Relaxed structures: GaSb/In0.6875Al0.3125As0.375Sb0.625 on GaSb(001)

Each layer is strained to the substrate's lattice, and an alloy is one quasirandom cell.

Bulk In0.6875Al0.3125As0.375Sb0.625, strained in its (001) plane (5 Al, 6 As, 11 In and 10 Sb atoms), relaxed in r2SCAN+rVV10:
32
Lattice="8.6394 0 0 0 8.6394 0 0 0 12.7286" pbc="T T T"
In 0.02 4.22 0.648
In 4.3 4.338 0.563
Al 4.303 0.014 0.736
In 0.014 0.064 0.829
As 2.289 0.039 2.215
As 6.352 0.047 2.191
Sb 2.18 4.298 2.338
Sb 6.461 4.285 2.301
In 2.159 6.619 3.83
In 6.48 6.612 3.819
In 6.387 2.038 3.944
In 2.249 2.037 3.952
As 4.319 2.119 5.549
Sb 4.314 6.49 5.536
Sb 8.637 2.053 5.632
Sb 0.008 6.606 5.589
In 4.295 4.21 7.131
In 4.296 0.08 7.167
In 0.026 4.348 7.254
Al 0.025 8.629 7.274
Sb 6.523 8.573 8.798
Sb 2.119 0.031 8.888
Sb 6.423 4.383 8.916
Sb 2.219 4.281 9.006
Al 2.295 6.529 10.439
In 6.471 2.106 10.516
Al 6.332 6.535 10.451
Al 2.18 2.102 10.551
Sb 8.636 6.511 11.816
As 0.099 2.092 11.89
As 4.311 6.641 11.913
As 4.231 2.02 11.972

A superlattice of the two layers (6 Al, 9 As, 24 Ga, 18 In and 39 Sb atoms), relaxed in r2SCAN:
96
Lattice="8.6394 0 0 0 8.6394 0 0 0 37.4251" pbc="T T T"
Ga 4.325 4.218 0.72
Ga 8.636 4.314 0.727
Ga 4.325 0.076 0.803
Ga 8.634 0.004 0.853
Sb 2.171 0.011 2.329
Sb 6.468 0.015 2.341
Sb 2.162 4.298 2.257
Sb 6.479 4.295 2.267
Ga 2.155 2.172 3.831
Ga 6.486 2.173 3.842
Ga 2.178 6.458 3.799
Ga 6.461 6.458 3.803
Sb 4.318 2.169 5.35
Sb 0.001 6.469 5.311
Sb 4.319 6.468 5.346
Sb 0.003 2.166 5.356
Ga 0.001 4.327 6.86
Ga 4.319 4.319 6.873
Ga 0.001 8.628 6.852
Ga 4.319 8.638 6.865
Sb 2.155 4.322 8.381
Sb 6.485 4.322 8.379
Sb 2.154 8.636 8.386
Sb 6.486 8.636 8.385
Ga 2.153 2.167 9.903
Ga 6.487 2.167 9.902
Ga 2.153 6.472 9.905
Ga 6.486 6.472 9.904
Sb 0 2.178 11.437
Sb 4.32 2.169 11.414
Sb 0 6.464 11.436
Sb 4.32 6.47 11.409
Ga 0.001 0.001 12.926
Ga 4.319 4.325 12.95
Ga 4.319 8.635 12.909
Ga 0.001 4.323 13
Sb 2.168 8.637 14.426
Sb 6.471 8.636 14.422
Sb 2.185 4.327 14.511
Sb 6.455 4.328 14.507
Ga 2.194 2.123 15.982
Ga 6.445 2.123 15.974
Ga 2.182 6.523 16.003
Ga 6.457 6.523 16
Sb 8.635 2.105 17.422
Sb 4.324 2.04 17.546
Sb 8.638 6.528 17.481
Sb 4.321 6.619 17.56
In 4.324 4.325 19.103
In 8.635 4.285 19.087
Al 4.325 0.017 19.289
In 8.634 0.031 19.276
As 2.262 0.05 20.689
As 6.377 0.037 20.711
Sb 2.15 4.291 20.798
Sb 6.49 4.302 20.814
In 2.155 6.614 22.294
In 6.484 6.611 22.343
In 2.219 2.044 22.433
In 6.415 2.046 22.438
As 4.314 2.119 24.007
Sb 4.296 6.487 24.019
Sb 0 2.055 24.141
Sb 0.025 6.61 24.08
In 4.292 0.087 25.637
In 4.289 4.2 25.603
In 0.03 4.357 25.741
Al 0.029 8.626 25.761
Sb 6.522 8.573 27.267
Sb 2.119 0.035 27.364
Sb 6.419 4.386 27.384
Sb 2.22 4.281 27.482
Al 2.292 6.531 28.902
Al 6.335 6.536 28.916
Al 2.174 2.103 29.019
In 6.474 2.108 28.979
Sb 8.636 6.507 30.286
As 4.227 2.016 30.418
As 0.101 2.097 30.361
As 4.309 6.646 30.356
In 4.296 4.341 31.713
Al 4.299 0.011 31.903
In 0.027 4.219 31.859
In 0.018 0.065 32.022
As 2.303 0.032 33.399
As 6.337 0.05 33.355
Sb 2.213 4.305 33.52
Sb 6.432 4.28 33.463
In 2.194 6.619 35.025
In 6.447 6.61 34.964
In 2.304 2.037 35.121
In 6.334 2.037 35.104
Sb 8.635 2.099 36.697
Sb 8.624 6.539 36.704
As 4.325 2.106 36.805
Sb 4.338 6.508 36.765
